Relaxed structures from a DFT study of these cases:
- a (001) superlattice of rutile TiO2 and GeO2; 7 and 1 cation planes in turn, stress-free
- rutile GeO2; stress-free

They can include metastable forms, forms that only their symmetry keeps from distorting, and reference structures, such as a clean host or a free molecule. Many lattices were held, and may come from another functional. Learned potentials proposed many of the starting structures, and made any amorphous part.

A crystal, started in the rutile structure (GeTi7O16), relaxed in PBEsol with the lattice free:
{"group": "C2/m", "cell": {"a": 6.483, "b": 6.458, "c": 11.743, "beta": 90.09}, "sites": [["Ge", "2a", 0, 0, 0], ["O", "4g", 0, 0.301, 0], ["O", "4h", 0, 0.3041, 0.5], ["O", "4i", 0.1918, 0, 0.1212], ["O", "4i", 0.1932, 0, 0.3736], ["O", "4i", 0.1935, 0, 0.8793], ["O", "4i", 0.1973, 0, 0.6249], ["O", "8j", 0.0017, 0.3048, 0.7505], ["Ti", "2c", 0, 0, 0.5], ["Ti", "4i", 0.0119, 0.5, 0.6258], ["Ti", "4i", 0.0129, 0.5, 0.8765], ["Ti", "4i", 0.018, 0, 0.7504]]}

A crystal, started in the rutile structure (GeTi7O16), relaxed in r2SCAN+rVV10 with the lattice free:
{"group": "C2/m", "cell": {"a": 6.461, "b": 6.447, "c": 11.777, "beta": 90.06}, "sites": [["Ge", "2a", 0, 0, 0], ["O", "4g", 0, 0.2999, 0], ["O", "4h", 0, 0.3039, 0.5], ["O", "4i", 0.1923, 0, 0.1206], ["O", "4i", 0.1934, 0, 0.8796], ["O", "4i", 0.1943, 0, 0.3737], ["O", "4i", 0.1968, 0, 0.6255], ["O", "8j", 0.001, 0.3047, 0.7508], ["Ti", "2c", 0, 0, 0.5], ["Ti", "4i", 0.0079, 0.5, 0.6259], ["Ti", "4i", 0.0086, 0.5, 0.8767], ["Ti", "4i", 0.0122, 0, 0.751]]}

A crystal, started in the rutile structure (GeTi7O16), relaxed in LDA with the lattice free:
{"group": "C2/m", "cell": {"a": 6.413, "b": 6.406, "c": 11.66, "beta": 90.04}, "sites": [["Ge", "2a", 0, 0, 0], ["O", "4g", 0, 0.3001, 0], ["O", "4h", 0, 0.3036, 0.5], ["O", "4i", 0.1928, 0, 0.1213], ["O", "4i", 0.1941, 0, 0.8791], ["O", "4i", 0.1947, 0, 0.3737], ["O", "4i", 0.197, 0, 0.6253], ["O", "8j", 0.0007, 0.3043, 0.7506], ["Ti", "2c", 0, 0, 0.5], ["Ti", "4i", 0.0054, 0.5, 0.6258], ["Ti", "4i", 0.0058, 0.5, 0.8764], ["Ti", "4i", 0.0087, 0, 0.7505]]}
